Relaxed surfaces of ZnMg3Te4 (I-42m)

Miller indices refer to the conventional cell with roughly a = 6.4 Å, c = 12.7 Å. A slab's termination, or an adsorbate's site, needn't be the most stable one. Unless it was free, the lattice is the bulk crystal's, which may come from another functional.

A (102) slab with H added as an adsorbate (1 H, 12 Mg, 16 Te and 4 Zn atoms, net moment 1 μB), relaxed in RPBE with the first 16 atoms held:
33
Lattice="6.5102 0 0 0 18.3936 0 0 0 21.3501" pbc="T T F"
Te 1.669 4.618 5.744
Te 1.692 9.296 5.777
Te 1.729 13.699 5.774
Te 1.535 18.377 5.828
Mg 2.918 2.281 6.573
Mg 2.94 6.94 6.569
Zn 2.914 11.487 6.604
Mg 2.919 16.084 6.57
Mg 0.178 4.599 8.119
Mg 0.158 9.22 8.134
Mg 0.133 13.78 8.088
Zn 0.17 18.387 8.122
Te 4.943 11.499 8.328
Te 5.071 16.157 8.338
Te 5.083 2.232 8.35
Te 5.01 6.898 8.43
Te 1.793 18.325 10.397
Te 1.832 4.657 10.493
Te 1.847 9.167 10.487
Te 1.543 13.772 10.61
Mg 3.423 2.268 10.722
Zn 3.414 6.916 10.72
Mg 3.408 11.618 10.779
Mg 3.464 15.924 10.756
H 4.393 13.847 10.953
Zn 5.749 13.846 12.016
Mg 6.24 0.02 12.249
Mg 6.203 9.141 12.238
Mg 6.166 4.62 12.252
Te 4.778 6.901 13.016
Te 4.923 2.295 13.094
Te 5.007 11.5 13.094
Te 4.959 16.124 13.149

A (102) slab with H added as an adsorbate (1 H, 12 Mg, 16 Te and 4 Zn atoms, net moment 0.4 μB), relaxed in RPBE with the first 16 atoms held:
33
Lattice="6.5102 0 0 0 18.3936 0 0 0 21.3501" pbc="T T F"
Te 1.669 4.618 5.744
Te 1.692 9.296 5.777
Te 1.729 13.699 5.774
Te 1.535 18.377 5.828
Mg 2.918 2.281 6.573
Mg 2.94 6.94 6.569
Zn 2.914 11.487 6.604
Mg 2.919 16.084 6.57
Mg 0.178 4.599 8.119
Mg 0.158 9.22 8.134
Mg 0.133 13.78 8.088
Zn 0.17 18.387 8.122
Te 4.943 11.499 8.328
Te 5.071 16.157 8.338
Te 5.083 2.232 8.35
Te 5.01 6.898 8.43
Te 1.795 0.103 10.405
Te 1.728 9.196 10.526
Te 1.674 13.827 10.521
Te 1.678 4.634 10.565
Mg 3.407 16.144 10.717
Mg 3.634 2.543 10.832
H 4.862 4.441 10.789
Zn 4.033 5.978 10.807
Mg 3.358 11.514 10.758
Zn 6.14 13.808 12.233
Mg 6.011 4.501 12.349
Mg 6.097 9.213 12.264
Mg 6.253 18.358 12.284
Te 4.935 11.626 13.077
Te 4.952 16.007 13.058
Te 4.784 6.947 13.177
Te 4.892 2.124 13.318

A (102) slab with H added as an adsorbate (1 H, 12 Mg, 16 Te and 4 Zn atoms), relaxed in RPBE with the first 16 atoms held:
33
Lattice="6.5102 0 0 0 18.3936 0 0 0 21.3501" pbc="T T F"
Te 1.669 4.618 5.744
Te 1.692 9.296 5.777
Te 1.729 13.699 5.774
Te 1.535 18.377 5.828
Mg 2.918 2.281 6.573
Mg 2.94 6.94 6.569
Zn 2.914 11.487 6.604
Mg 2.919 16.084 6.57
Mg 0.178 4.599 8.119
Mg 0.158 9.22 8.134
Mg 0.133 13.78 8.088
Zn 0.17 18.387 8.122
Te 4.943 11.499 8.328
Te 5.071 16.157 8.338
Te 5.083 2.232 8.35
Te 5.01 6.898 8.43
Te 1.697 18.366 10.437
Te 1.812 4.644 10.487
Te 1.816 9.108 10.514
Te 1.67 13.752 10.537
Mg 3.404 2.259 10.713
Zn 3.409 6.861 10.706
Mg 3.365 11.527 10.702
Mg 3.44 16.001 10.718
Mg 6.152 4.582 12.244
Mg 6.13 8.997 12.201
Mg 6.123 0.054 12.347
Zn 0.95 15.558 12.591
Te 4.72 6.818 13.044
Te 5.061 11.458 13.041
Te 4.833 2.348 13.127
Te 4.848 16.132 13.156
H 3.892 10.653 13.943

A (102) slab with H added as an adsorbate (1 H, 12 Mg, 16 Te and 4 Zn atoms), relaxed in RPBE with the first 16 atoms held:
33
Lattice="6.5102 0 0 0 18.3936 0 0 0 21.3501" pbc="T T F"
Te 1.669 4.618 5.744
Te 1.692 9.296 5.777
Te 1.729 13.699 5.774
Te 1.535 18.377 5.828
Mg 2.918 2.281 6.573
Mg 2.94 6.94 6.569
Zn 2.914 11.487 6.604
Mg 2.919 16.084 6.57
Mg 0.178 4.599 8.119
Mg 0.158 9.22 8.134
Mg 0.133 13.78 8.088
Zn 0.17 18.387 8.122
Te 4.943 11.499 8.328
Te 5.071 16.157 8.338
Te 5.083 2.232 8.35
Te 5.01 6.898 8.43
Te 1.758 0.002 10.412
Te 1.812 4.633 10.48
Te 1.766 9.089 10.521
Te 1.786 13.83 10.476
Mg 3.437 2.29 10.725
Zn 3.404 6.861 10.716
Mg 3.474 16.113 10.717
Mg 3.365 11.453 10.765
Mg 6.214 0.05 12.28
Mg 6.164 4.56 12.254
Mg 6.115 8.999 12.283
Zn 6.505 14.165 12.443
Te 4.706 6.768 13.039
H 5.987 12.658 13.036
Te 4.877 2.29 13.129
Te 4.937 16.154 13.122
Te 4.662 11.136 13.236

A (102) slab with H added as an adsorbate (1 H, 12 Mg, 16 Te and 4 Zn atoms, net moment 1 μB), relaxed in RPBE with the first 16 atoms held:
33
Lattice="6.5102 0 0 0 18.3936 0 0 0 21.3501" pbc="T T F"
Te 1.669 4.618 5.744
Te 1.692 9.296 5.777
Te 1.729 13.699 5.774
Te 1.535 18.377 5.828
Mg 2.918 2.281 6.573
Mg 2.94 6.94 6.569
Zn 2.914 11.487 6.604
Mg 2.919 16.084 6.57
Mg 0.178 4.599 8.119
Mg 0.158 9.22 8.134
Mg 0.133 13.78 8.088
Zn 0.17 18.387 8.122
Te 4.943 11.499 8.328
Te 5.071 16.157 8.338
Te 5.083 2.232 8.35
Te 5.01 6.898 8.43
Te 1.762 -0.001 10.409
Te 1.814 4.63 10.479
Te 1.759 9.086 10.525
Te 1.783 13.83 10.477
Mg 3.436 2.287 10.727
Zn 3.403 6.862 10.717
Mg 3.476 16.107 10.716
Mg 3.364 11.449 10.775
Mg 6.219 0.042 12.277
Mg 6.168 4.551 12.255
Mg 6.109 9 12.296
Zn 6.507 14.146 12.433
Te 4.707 6.755 13.038
Te 4.88 2.279 13.129
H 6.062 12.666 13.086
Te 4.953 16.137 13.114
Te 4.648 11.13 13.253

A (102) slab (12 Mg, 16 Te and 4 Zn atoms), relaxed in RPBE with the first 16 atoms held:
32
Lattice="6.5102 0 0 0 18.3936 0 0 0 21.3501" pbc="T T F"
Te 1.669 4.618 5.744
Te 1.692 9.296 5.777
Te 1.729 13.699 5.774
Te 1.535 18.377 5.828
Mg 2.918 2.281 6.573
Mg 2.94 6.94 6.569
Zn 2.914 11.487 6.604
Mg 2.919 16.084 6.57
Mg 0.178 4.599 8.119
Mg 0.158 9.22 8.134
Mg 0.133 13.78 8.088
Zn 0.17 18.387 8.122
Te 4.943 11.499 8.328
Te 5.071 16.157 8.338
Te 5.083 2.232 8.35
Te 5.01 6.898 8.43
Te 1.756 18.387 10.419
Te 1.827 4.66 10.5
Te 1.815 9.128 10.511
Te 1.688 13.784 10.52
Mg 3.433 2.295 10.73
Zn 3.424 6.899 10.727
Mg 3.413 16.063 10.715
Mg 3.388 11.504 10.762
Zn 6.169 13.793 12.245
Mg 6.171 4.61 12.276
Mg 6.172 9.2 12.279
Mg 6.194 18.345 12.277
Te 4.788 6.907 13.021
Te 4.924 2.273 13.105
Te 4.981 11.584 13.076
Te 4.951 15.988 13.069
